Relaxed point defects in MgCa3Se4 (Pm-3m)

Each is one defect in a periodic cell, named by the atoms that it adds and removes. Nearby atoms may have rearranged, and its site needn't be the most stable one. Unless it was free, the lattice is the bulk crystal's, which may come from another functional.

Se in place of one Mg atom (Ca18Mg5Se25, charge -1, atomic moments summing to 0.6 μB), relaxed in r2SCAN+rVV10:
48
Lattice="-5.815 -5.815 5.815 -5.815 5.815 5.815 -5.815 0 -11.63" pbc="T T T"
Se -5.803 -0.09 -8.384
Ca -8.616 -2.972 -5.867
Se -8.714 -0.026 -5.832
Ca -8.727 2.907 -5.82
Mg -5.786 0 -5.711
Mg -11.706 0.228 -5.657
Se -12.01 -4.633 -5.231
Se -8.744 -2.953 -2.958
Se -5.812 -0.042 -2.983
Ca -11.653 -2.955 -2.876
Se -11.62 -0.04 -2.925
Ca -8.717 -0.044 -2.949
Ca -2.864 -0.046 -2.921
Ca -11.605 2.874 -2.94
Se -8.698 2.86 -2.922
Ca -5.788 2.862 -2.911
Se -5.825 -2.868 -0.103
Ca -8.714 -2.965 -0.032
Se -11.602 -2.937 0.014
Se -3.219 -0.072 -0.038
Se -14.211 -0.033 -0.002
Mg -11.59 -0.042 0.004
Se -8.759 -0.044 -0.015
Mg -5.886 -0.025 0.049
Se -5.8 2.822 -0.023
Se -11.567 2.864 -0.017
Ca -8.69 2.881 -0.023
Se -8.722 5.776 -0.021
Ca -5.783 -2.98 2.718
Se -8.689 -2.956 2.9
Ca -14.538 -0.047 2.866
Ca -8.698 -0.049 2.918
Se -5.816 -0.039 2.86
Ca -2.901 -0.023 2.878
Ca -11.621 2.866 2.858
Se -8.712 2.859 2.876
Ca -5.811 2.904 2.909
Se -2.92 2.898 2.918
Se -11.606 -0.045 2.999
Se -5.653 -2.467 5.529
Ca -8.683 -2.979 5.827
Mg -11.62 -0.088 5.783
Se -8.713 -0.039 5.816
Se -5.809 2.794 5.804
Ca -8.697 2.881 5.773
Se -11.623 -0.031 8.413
Se -8.689 2.871 8.67
Ca -8.755 -0.027 8.755

Se in place of one Mg atom (Ca18Mg5Se25, charge -3, atomic moments summing to 0.6 μB), relaxed in r2SCAN+rVV10:
48
Lattice="-5.815 -5.815 5.815 -5.815 5.815 5.815 -5.815 0 -11.63" pbc="T T T"
Se -5.84 -0.086 -8.299
Ca -8.655 2.926 -5.853
Ca -8.96 -3.041 -5.832
Se -8.617 0.005 -5.798
Se -11.608 2.892 -5.803
Se -11.481 -4.569 -5.711
Mg -5.761 -0.024 -5.731
Mg -11.206 0.45 -5.439
Ca -11.638 -3.045 -3.163
Se -5.807 -0.061 -3.012
Se -8.738 -2.949 -2.932
Ca -8.693 -0.055 -2.898
Ca -2.865 -0.084 -2.899
Se -8.728 2.853 -2.928
Ca -5.812 2.856 -2.947
Se -11.585 0.003 -2.816
Ca -11.654 2.922 -2.848
Se -3.237 -0.114 -0.053
Se -5.822 2.789 -0.072
Se -11.571 -2.953 -0.048
Ca -8.72 -2.986 -0.02
Se -5.868 -2.926 0.002
Se -14.091 -0.086 -0.035
Se -8.743 -0.058 0.006
Mg -11.523 -0.018 0.01
Se -11.649 2.822 0.05
Ca -8.729 2.862 -0.012
Se -8.711 5.748 -0.037
Mg -5.826 -0.044 0.066
Se -5.826 -0.024 2.698
Ca -2.905 -0.067 2.84
Ca -14.618 -0.044 2.811
Se -8.728 -2.991 2.887
Se -11.639 -0.063 2.94
Ca -11.643 2.837 2.917
Se -8.733 2.828 2.894
Se -2.899 2.84 2.872
Ca -5.817 2.853 2.869
Ca -8.684 -0.081 2.966
Ca -5.828 -3.055 3.053
Se -5.985 -1.864 5.677
Ca -8.603 -3.044 5.789
Mg -11.644 -0.053 5.763
Se -8.988 -0.023 5.804
Ca -8.748 2.848 5.81
Se -11.661 -0.115 8.37
Ca -8.767 -0.065 8.716
Se -8.744 2.844 8.726

Ca in place of one Se atom (Ca19Mg6Se23, charge +2), loosely relaxed in r2SCAN+rVV10:
48
Lattice="-5.815 -5.815 5.815 -5.815 5.815 5.815 -5.815 0 -11.63" pbc="T T T"
Se -5.88 -0.005 -8.782
Ca -9.034 -2.416 -5.801
Mg -5.806 0.024 -5.798
Se -8.866 0.245 -5.821
Ca -8.815 3.041 -5.816
Se -8.775 -2.979 -3.004
Ca -11.728 -2.941 -2.934
Ca -5.845 -2.904 -2.9
Ca -8.748 0.014 -2.924
Se -5.869 -0.01 -2.888
Ca -2.972 -0.039 -2.854
Ca -11.686 2.919 -2.921
Se -8.793 2.896 -2.91
Ca -5.885 2.874 -2.898
Se -14.579 2.813 -2.764
Se -11.721 -0.03 -2.285
Mg -5.716 0.092 -0.06
Se -11.62 -3.17 -0.018
Se -5.79 -3.204 -0.016
Ca -8.583 -3.132 -0.021
Mg -10.764 -0.816 -0.004
Se -8.396 -0.125 -0.034
Se -3.115 -0.027 0.012
Mg -16.791 0.13 0.045
Ca -13.221 0.882 -0.027
Ca -8.815 2.826 0.014
Se -5.898 3.03 -0.011
Se -11.772 3.261 -0.002
Se -8.696 5.698 0.04
Se -11.749 -0.029 2.254
Se -5.861 -0.023 2.795
Se -8.804 -2.922 2.862
Ca -5.891 -2.929 2.899
Ca -8.768 -0.026 2.894
Ca -2.952 0.013 2.86
Se -8.792 2.855 2.902
Ca -5.894 2.888 2.923
Se -2.982 2.922 2.92
Ca -14.669 -0.07 3.032
Mg -5.918 0.08 5.44
Ca -8.82 -2.945 5.79
Se -5.963 -2.66 5.823
Se -8.82 -0.025 5.766
Se -5.883 2.734 5.84
Ca -8.751 2.901 5.831
Mg -11.664 -0.058 6.184
Ca -8.847 -0.061 8.58
Se -11.693 -0.02 8.874

Ca in place of one Se atom (Ca19Mg6Se23, charge +4), loosely relaxed in r2SCAN+rVV10:
48
Lattice="-5.815 -5.815 5.815 -5.815 5.815 5.815 -5.815 0 -11.63" pbc="T T T"
Mg -6.603 0.029 -10.695
Se -5.932 0.005 -8.272
Se -11.511 -3.516 -5.772
Se -8.943 -0.016 -5.765
Se -2.909 -0.022 -5.755
Se -11.48 3.617 -5.784
Ca -8.619 -2.739 -5.72
Mg -5.558 -0.307 -5.652
Ca -8.612 2.73 -5.741
Se -11.539 0.007 -3.14
Se -5.783 -0.013 -3.086
Se -8.711 -2.977 -2.921
Ca -8.656 -0.007 -2.908
Ca -2.853 -0.006 -2.854
Ca -11.59 2.876 -2.868
Se -8.711 2.955 -2.919
Ca -11.591 -2.866 -2.808
Se -14.542 -2.751 -2.798
Se -14.548 2.705 -2.76
Ca -16.01 0.053 -1.13
Se -8.558 -0.002 -0.063
Ca -8.708 -2.922 0.01
Se -5.795 -2.824 -0.023
Se -11.645 -2.508 0.019
Se -11.605 2.674 0.02
Ca -8.646 2.89 0.012
Se -5.778 2.851 -0.04
Mg -5.843 -0.046 0.096
Se -3.143 -0.009 0.142
Mg -11.156 0.03 0.175
Ca -5.851 -2.916 2.822
Ca -8.719 -0.008 2.774
Ca -5.834 2.909 2.844
Ca -11.598 -2.928 2.891
Se -8.698 -2.933 2.906
Se -11.654 0.002 2.923
Ca -11.597 2.907 2.947
Se -8.69 2.919 2.917
Se -5.841 -0.01 2.982
Ca -14.57 -0.01 3.095
Ca -3.082 -0.012 3.084
Se -8.433 -0.013 5.516
Mg -11.736 -0.111 5.598
Mg -5.775 -0.119 5.745
Ca -8.738 -2.926 5.767
Ca -8.731 2.903 5.78
Ca -8.445 -0.021 8.109
Se -11.535 -0.003 8.184

Ca in place of one Se atom (Ca19Mg6Se23, charge +3, atomic moments summing to 0.2 μB), loosely relaxed in r2SCAN+rVV10:
48
Lattice="-5.815 -5.815 5.815 -5.815 5.815 5.815 -5.815 0 -11.63" pbc="T T T"
Se -5.849 -0.009 -8.999
Ca -8.731 0.019 -8.698
Ca -9.051 -2.347 -5.812
Se -9.118 0.297 -5.781
Ca -8.801 3.076 -5.831
Mg -5.519 0.041 -5.449
Se -8.744 -3.007 -3.051
Ca -11.703 -2.963 -2.972
Ca -5.818 -2.913 -2.898
Ca -8.756 0.012 -2.92
Ca -11.659 2.935 -2.942
Se -8.767 2.898 -2.918
Ca -5.868 2.892 -2.911
Se -5.842 -0.005 -2.793
Ca -2.931 -0.042 -2.839
Se -14.553 2.792 -2.741
Se -11.709 -0.031 -2.259
Se -5.761 -3.293 -0.028
Se -11.614 -3.246 -0.049
Ca -8.548 -3.125 -0.041
Mg -10.777 -0.871 0.004
Se -8.394 -0.144 -0.043
Mg -0.295 -0.06 0.009
Se -3.04 -0.025 0.037
Mg -5.716 0.217 0.002
Ca -13.167 0.989 -0.023
Ca -8.817 2.803 0.004
Se -5.878 3.042 -0.019
Se -11.763 3.378 -0.018
Se -8.653 5.688 0.057
Se -11.744 -0.026 2.235
Se -8.79 -2.933 2.845
Se -5.833 -0.024 2.752
Ca -5.869 -2.934 2.877
Ca -8.752 -0.032 2.878
Se -8.771 2.856 2.895
Ca -5.869 2.881 2.908
Se -2.959 2.918 2.907
Ca -14.666 -0.081 3.036
Mg -5.961 0.08 5.421
Ca -8.801 -2.913 5.775
Se -5.955 -2.811 5.777
Se -8.683 -0.021 5.766
Ca -8.755 2.874 5.831
Se -5.896 2.916 5.804
Mg -11.681 -0.078 6.199
Ca -8.791 -0.074 8.576
Se -11.649 -0.027 8.895

Ca in place of one Se atom (Ca19Mg6Se23, charge +1, atomic moments summing to 0.4 μB), loosely relaxed in r2SCAN+rVV10:
48
Lattice="-5.815 -5.815 5.815 -5.815 5.815 5.815 -5.815 0 -11.63" pbc="T T T"
Se -5.875 0.005 -8.779
Ca -9.007 -2.451 -5.812
Mg -5.802 0.026 -5.802
Se -8.868 0.231 -5.825
Ca -8.819 3.027 -5.811
Se -8.767 -2.966 -2.981
Ca -11.713 -2.93 -2.952
Ca -5.85 -2.913 -2.9
Ca -8.773 0.009 -2.94
Se -5.881 -0.007 -2.887
Ca -2.975 -0.043 -2.857
Ca -11.681 2.914 -2.93
Se -8.784 2.891 -2.903
Ca -5.881 2.883 -2.877
Se -14.571 2.839 -2.808
Se -11.716 -0.032 -2.457
Se -5.804 -3.172 -0.014
Se -11.625 -3.139 -0.014
Ca -8.611 -3.097 -0.019
Mg -10.844 -0.73 -0.018
Se -8.429 -0.111 -0.026
Se -3.132 -0.029 0.013
Mg -5.736 0.095 -0.05
Ca -13.177 0.833 -0.023
Ca -8.828 2.84 0.008
Se -5.909 2.991 0.014
Se -11.752 3.257 -0.005
Se -8.703 5.72 0.043
Mg -16.688 0.095 0.05
Se -11.744 -0.046 2.416
Se -5.877 -0.023 2.829
Se -8.794 -2.933 2.878
Ca -5.878 -2.932 2.898
Ca -8.794 -0.035 2.901
Ca -2.953 0.014 2.872
Se -8.787 2.851 2.903
Ca -5.884 2.888 2.937
Se -2.971 2.926 2.921
Ca -14.66 -0.059 3.029
Mg -5.916 0.061 5.508
Ca -8.819 -2.948 5.801
Se -5.961 -2.715 5.804
Se -8.826 -0.027 5.764
Se -5.893 2.729 5.835
Ca -8.755 2.899 5.833
Mg -11.666 -0.055 6.118
Ca -8.832 -0.044 8.58
Se -11.687 -0.019 8.819

Mg in place of one Se atom (Ca18Mg7Se23, charge +2), loosely relaxed in r2SCAN+rVV10:
48
Lattice="-5.815 -5.815 5.815 -5.815 5.815 5.815 -5.815 0 -11.63" pbc="T T T"
Se -5.845 -0.054 -8.805
Ca -8.76 -0.024 -8.666
Se -8.69 2.887 -8.719
Se -11.511 -3.158 -5.771
Se -3.009 0.003 -5.832
Se -8.569 0.174 -5.805
Se -11.66 2.886 -5.766
Ca -8.696 3.024 -5.814
Ca -8.571 -2.573 -5.735
Mg -5.76 0.058 -5.739
Se -11.569 -0.036 -3.006
Ca -11.587 -2.942 -2.896
Se -8.682 -2.909 -2.909
Ca -8.671 0.036 -2.912
Se -5.779 -0.006 -2.899
Ca -2.866 -0.024 -2.919
Ca -11.596 2.861 -2.865
Se -8.695 2.947 -2.923
Se -14.523 2.792 -2.793
Mg -15.525 0.54 -0.42
Se -5.824 -3.147 0.034
Ca -8.705 -2.924 0.008
Se -11.611 -2.76 -0.011
Se -3.219 -0.065 0.045
Mg -11.411 0.012 -0.048
Se -8.592 0.003 -0.03
Mg -5.901 0.036 -0.05
Se -11.579 2.791 0.015
Ca -8.686 2.934 0.006
Se -5.786 3.063 0.014
Mg -0.704 -0.229 0.208
Se -11.623 -0.009 2.78
Ca -8.688 -0.022 2.846
Ca -5.801 -2.963 2.941
Ca -11.602 -2.914 2.9
Se -8.691 -2.944 2.915
Ca -14.537 0.009 2.912
Ca -11.587 2.898 2.927
Se -8.683 2.898 2.924
Ca -5.787 2.884 2.926
Se -5.805 -0.038 3.012
Mg -11.583 -0.03 5.452
Se -8.693 -0.059 5.707
Ca -8.685 -2.954 5.8
Mg -5.875 0.17 5.788
Ca -8.78 2.82 5.831
Ca -8.606 -0.096 8.463
Se -11.524 -0.059 9.218

Mg in place of one Se atom (Ca18Mg7Se23, charge +4), loosely relaxed in r2SCAN+rVV10:
48
Lattice="-5.815 -5.815 5.815 -5.815 5.815 5.815 -5.815 0 -11.63" pbc="T T T"
Se -5.904 -0.029 -8.418
Ca -8.873 -2.802 -5.856
Se -8.662 0.008 -5.912
Ca -8.816 2.815 -5.855
Mg -5.852 -0.125 -5.79
Se -3.091 -0.009 -5.668
Se -11.583 -0.024 -3.443
Se -5.806 -0.008 -3.156
Ca -8.556 -0.026 -3.132
Ca -11.703 -2.961 -2.983
Se -8.767 -3.005 -2.966
Ca -11.714 2.929 -2.99
Se -8.786 2.944 -2.961
Ca -2.963 -0.007 -2.864
Ca -5.838 -2.878 -2.781
Ca -5.846 2.881 -2.836
Mg -10.828 0.065 -1.121
Mg -0.524 -0.059 -0.281
Se -8.524 -0.007 -0.141
Ca -8.768 -2.899 0.028
Se -11.834 -2.079 -0.022
Se -3.111 -0.023 0.009
Se -11.797 2.244 -0.016
Se -5.848 2.806 0.017
Ca -8.712 2.892 0.027
Se -5.894 -2.848 0.073
Mg -5.818 0.027 0.14
Mg -12.253 0.085 1.18
Se -8.796 -2.901 2.892
Ca -8.774 -0.013 2.872
Ca -2.966 -0.01 2.873
Se -8.789 2.881 2.894
Ca -5.868 2.903 2.861
Ca -5.882 -2.913 2.951
Se -5.864 -0.003 3.002
Ca -14.75 -0.031 3.273
Se -11.732 -0.012 3.474
Mg -5.986 0.33 5.598
Se -8.722 0.005 5.749
Se -5.833 -3.368 5.822
Ca -8.759 -2.908 5.8
Ca -8.827 2.895 5.805
Se -5.856 3.147 5.778
Mg -11.675 0.09 6.067
Ca -8.716 -0.015 8.541
Se -8.761 -2.868 8.748
Se -11.644 -0.018 8.689
Se -8.768 2.842 8.748

Mg in place of one Se atom (Ca18Mg7Se23, charge -2), relaxed in r2SCAN+rVV10:
48
Lattice="-5.815 -5.815 5.815 -5.815 5.815 5.815 -5.815 0 -11.63" pbc="T T T"
Se -5.856 -0.039 -8.72
Ca -8.722 -2.85 -5.861
Se -8.718 0.05 -5.862
Mg -11.653 -5.782 -5.788
Mg -11.625 -0.017 -5.796
Mg -5.817 0.01 -5.796
Se -11.631 2.915 -5.809
Ca -8.729 2.931 -5.823
Ca -8.724 0.09 -2.969
Ca -11.752 -2.911 -2.905
Mg -8.725 -2.906 -2.909
Ca -14.545 0.013 -2.897
Se -11.669 0.036 -2.883
Se -5.778 0.038 -2.935
Ca -2.895 0.007 -2.902
Ca -11.666 2.905 -2.895
Se -8.724 2.907 -2.909
Ca -8.727 -2.964 0.04
Se -11.652 -2.93 -0.001
Se -5.808 -2.889 -0.001
Se -14.515 0.038 0.033
Mg -11.64 0.014 0.005
Se -8.74 -0.038 -0.037
Mg -5.822 -0.033 -0.009
Se -2.908 -0.001 -0.003
Se -11.611 2.921 -0.005
Ca -8.721 2.884 0.004
Se -5.819 2.891 -0.011
Se -8.725 5.765 0.041
Ca -11.597 -2.905 2.889
Se -8.704 -2.903 2.913
Ca -5.817 -2.907 2.907
Se -2.93 -2.912 2.897
Se -11.597 -0.037 2.874
Ca -8.721 -0.014 2.893
Se -5.823 -0.001 2.915
Ca -2.925 -0.008 2.897
Ca -11.513 2.91 2.902
Se -8.676 2.896 2.927
Ca -5.817 2.908 2.906
Se -2.959 2.919 2.884
Ca -14.542 -0.089 2.963
Ca -8.72 -2.91 5.787
Se -5.826 -2.916 5.813
Mg -11.641 0.012 5.799
Se -8.731 -0.001 5.813
Ca -8.729 2.909 5.839
Se -11.628 0.002 8.717

Mg in place of one Se atom (Ca18Mg7Se23, charge +3, atomic moments summing to 0.3 μB), loosely relaxed in r2SCAN+rVV10:
48
Lattice="-5.815 -5.815 5.815 -5.815 5.815 5.815 -5.815 0 -11.63" pbc="T T T"
Se -5.936 -0.024 -8.427
Se -8.695 0.007 -5.885
Ca -8.84 -2.875 -5.824
Mg -5.874 -0.106 -5.793
Ca -8.785 2.884 -5.826
Se -3.072 -0.009 -5.684
Se -11.578 -0.01 -3.331
Se -5.8 -0.01 -3.157
Ca -8.567 -0.013 -3.099
Ca -11.695 -2.944 -2.957
Se -8.771 -2.956 -2.928
Ca -2.953 -0.006 -2.872
Ca -11.699 2.92 -2.947
Se -8.778 2.929 -2.931
Ca -5.842 2.908 -2.868
Ca -5.84 -2.916 -2.838
Mg -10.783 0.036 -0.953
Mg -0.448 -0.04 -0.266
Se -8.438 -0.004 -0.115
Ca -8.744 -2.9 0.03
Se -5.865 -2.879 0.043
Se -11.735 -2.189 -0.015
Se -3.075 -0.018 0.014
Se -11.734 2.271 -0.003
Se -5.828 2.84 0.006
Ca -8.705 2.895 0.028
Mg -5.776 0.031 0.124
Mg -12.804 0.032 0.962
Se -8.779 -2.902 2.904
Ca -5.87 -2.915 2.936
Ca -8.81 -0.008 2.867
Ca -2.983 -0.006 2.897
Se -8.774 2.888 2.903
Ca -5.861 2.909 2.869
Se -5.875 0 3.005
Ca -14.784 -0.014 3.227
Se -11.767 -0.005 3.267
Mg -5.948 0.294 5.651
Se -5.84 -3.31 5.821
Ca -8.747 -2.897 5.811
Se -8.696 0.005 5.767
Ca -8.805 2.89 5.812
Se -5.849 3.126 5.795
Mg -11.69 0.065 5.933
Ca -8.728 -0.008 8.598
Se -11.651 -0.014 8.653
Se -8.76 -2.87 8.755
Se -8.763 2.857 8.754

Mg in place of one Se atom (Ca18Mg7Se23, charge +1, atomic moments summing to 0.3 μB), loosely relaxed in r2SCAN+rVV10:
48
Lattice="-5.815 -5.815 5.815 -5.815 5.815 5.815 -5.815 0 -11.63" pbc="T T T"
Ca -8.771 0.007 -8.668
Se -5.873 -0.058 -8.582
Mg -11.567 -0.062 -5.863
Se -11.49 -2.796 -5.818
Ca -8.525 -2.571 -5.773
Mg -5.767 0.082 -5.757
Se -8.691 0.198 -5.793
Ca -8.735 3.087 -5.827
Se -14.503 -2.904 -2.913
Ca -11.588 -2.948 -2.909
Se -8.687 -2.898 -2.933
Ca -8.674 0.044 -2.906
Se -5.77 -0.001 -2.921
Ca -2.838 -0.016 -2.918
Se -8.699 2.96 -2.934
Se -11.565 -0.043 -2.834
Se -14.516 2.848 -2.842
Ca -11.59 2.835 -2.831
Mg -15.766 0.63 -0.463
Se -5.834 -2.999 0.002
Se -11.625 -2.875 -0.003
Ca -8.719 -2.912 -0.012
Se -3.058 -0.082 0.036
Mg -11.482 0.036 -0.043
Se -8.664 0.006 -0.028
Mg -5.87 -0.001 0.029
Se -11.537 2.903 0.036
Ca -8.656 2.931 -0.003
Se -5.763 2.926 0
Se -11.642 -0.004 2.82
Ca -11.601 -2.91 2.901
Se -8.692 -2.935 2.899
Ca -5.801 -2.924 2.895
Ca -14.554 0.026 2.854
Ca -8.719 -0.016 2.853
Se -5.822 -0.012 2.857
Ca -11.589 2.905 2.92
Se -8.683 2.9 2.913
Ca -5.786 2.903 2.909
Se -8.758 -0.076 5.717
Mg -11.632 -0.028 5.651
Ca -8.653 -2.971 5.79
Se -14.489 0.007 5.785
Ca -8.801 2.788 5.809
Se -5.867 2.67 5.863
Mg -6.391 5.21 6.207
Ca -8.577 -0.055 8.496
Se -11.513 -0.015 8.932

Mg in place of one Se atom (Ca18Mg7Se23, charge -1, atomic moments summing to 0.3 μB), relaxed in r2SCAN+rVV10:
48
Lattice="-5.815 -5.815 5.815 -5.815 5.815 5.815 -5.815 0 -11.63" pbc="T T T"
Se -5.838 -0.019 -8.733
Ca -8.718 -2.903 -5.902
Mg -11.626 -5.782 -5.783
Mg -11.616 -0.017 -5.799
Se -8.733 0.023 -5.841
Mg -5.819 0.009 -5.801
Ca -8.727 2.911 -5.824
Ca -11.721 -2.91 -2.905
Mg -8.724 -2.907 -2.91
Se -11.655 0.021 -2.911
Se -5.796 0.018 -2.914
Ca -2.906 -0.001 -2.907
Ca -8.727 0.072 -2.913
Ca -11.641 2.909 -2.908
Se -8.725 2.907 -2.91
Se -11.654 -2.929 0.015
Se -5.801 -2.902 0.012
Se -14.521 -0.016 -0.021
Mg -11.64 0.012 0.003
Se -8.736 0.016 0.017
Mg -5.842 -0.033 -0.018
Se -2.908 0 -0.002
Se -11.609 2.922 -0.019
Ca -8.722 2.905 0.005
Se -5.817 2.897 -0.002
Se -8.712 5.792 0.022
Ca -8.732 -2.912 0.082
Ca -11.624 -2.909 2.904
Se -8.718 -2.909 2.945
Ca -5.817 -2.908 2.906
Ca -14.539 -0.072 2.909
Se -11.61 -0.021 2.904
Ca -8.723 -0.004 2.906
Se -5.819 0 2.906
Ca -2.913 0 2.903
Ca -11.543 2.91 2.903
Se -8.683 2.904 2.916
Ca -5.817 2.908 2.906
Se -2.952 2.91 2.895
Ca -8.726 -2.908 5.819
Se -5.834 -2.905 5.799
Mg -11.648 0.016 5.802
Se -8.731 0 5.813
Ca -8.724 2.908 5.807
Se -5.818 2.91 5.812
Se -11.631 0 8.721
Ca -8.727 0.004 8.72
Se -8.732 2.909 8.681

One Mg vacancy (Ca36Mg11Se48, charge -2), relaxed in r2SCAN+rVV10:
95
Lattice="5.815 11.63 5.815 5.815 5.815 -11.63 -5.815 11.63 -5.815" pbc="T T T"
Se 0.005 17.455 -14.219
Ca 2.941 8.695 -11.631
Mg 0.014 11.63 -11.643
Se 2.862 11.636 -11.632
Se -0.003 14.467 -11.631
Ca 2.911 14.549 -11.631
Mg -0.113 17.276 -11.616
Se 3.021 17.444 -11.633
Ca 2.895 20.338 -11.631
Se 2.907 23.251 -11.623
Se 0.004 17.452 -8.945
Ca 2.939 5.815 -8.753
Se -0.005 11.632 -8.774
Se 5.819 17.446 -8.835
Ca 5.816 26.195 -8.755
Ca 0 8.723 -8.722
Se 2.906 8.725 -8.722
Ca 5.814 8.702 -8.745
Ca -2.939 11.63 -8.691
Ca 2.899 11.635 -8.722
Se 5.808 11.639 -8.722
Se -2.908 14.54 -8.724
Se 2.907 14.54 -8.722
Ca 0 14.55 -8.717
Ca 5.817 14.552 -8.71
Ca 2.92 17.445 -8.735
Ca 5.817 20.341 -8.726
Se 2.907 20.35 -8.721
Ca 2.907 23.255 -8.714
Se 5.817 23.254 -8.676
Mg 6.02 11.63 -6.021
Mg 0.014 11.461 -5.928
Ca 2.907 2.907 -5.814
Mg -0.014 5.815 -5.801
Se 2.856 5.817 -5.819
Se -0.002 8.653 -5.818
Ca 2.913 8.735 -5.815
Se 5.8 8.953 -5.809
Se -2.59 11.64 -5.81
Se 2.685 11.637 -5.811
Se 5.809 14.307 -5.799
Ca -2.93 14.517 -5.816
Ca 2.908 14.538 -5.815
Ca 8.745 14.558 -5.813
Se 0.006 14.768 -5.83
Se 3.13 17.438 -5.818
Se 8.405 17.435 -5.819
Se 0.015 20.122 -5.821
Ca 2.902 20.34 -5.814
Se 5.817 20.423 -5.812
Se 2.959 23.258 -5.81
Mg 5.802 17.615 -5.701
Mg -0.205 17.445 -5.609
Se -0.002 5.822 -2.953
Ca -0.001 2.88 -2.875
Ca -2.907 5.815 -2.907
Ca 2.908 5.82 -2.915
Se -2.909 8.724 -2.909
Ca -0.002 8.734 -2.904
Se 2.908 8.725 -2.908
Ca 5.815 8.723 -2.907
Ca -2.922 11.634 -2.922
Ca 2.895 11.63 -2.895
Se -2.91 14.54 -2.909
Ca -0.002 14.523 -2.92
Se 2.908 14.535 -2.908
Ca 5.815 14.525 -2.912
Se 8.722 14.535 -2.905
Se 0.007 17.436 -2.907
Ca 2.916 17.44 -2.908
Se 5.82 17.443 -2.855
Ca 0.001 20.373 -2.885
Se 2.909 20.35 -2.907
Se -0.004 11.63 -2.794
Se 5.811 11.623 -2.684
Mg -0.06 5.825 -0.06
Se -0.001 3.185 0
Se 2.908 5.824 -0.006
Se 0.002 8.619 0.002
Ca 2.92 8.737 0.002
Mg 0 11.63 0
Se 2.795 11.63 0.004
Mg 5.928 11.799 -0.013
Ca 2.904 14.526 0.002
Se -0.002 14.642 -0.002
Se 5.818 14.608 0.002
Se 2.953 17.438 0.002
Se 0.001 20.075 0.001
Ca 2.875 20.38 0.001
Mg 0.06 17.435 0.06
Se 5.81 11.62 2.59
Ca 2.907 5.815 2.908
Se 2.91 8.719 2.91
Ca 2.923 11.626 2.923
Se 2.909 14.536 2.91
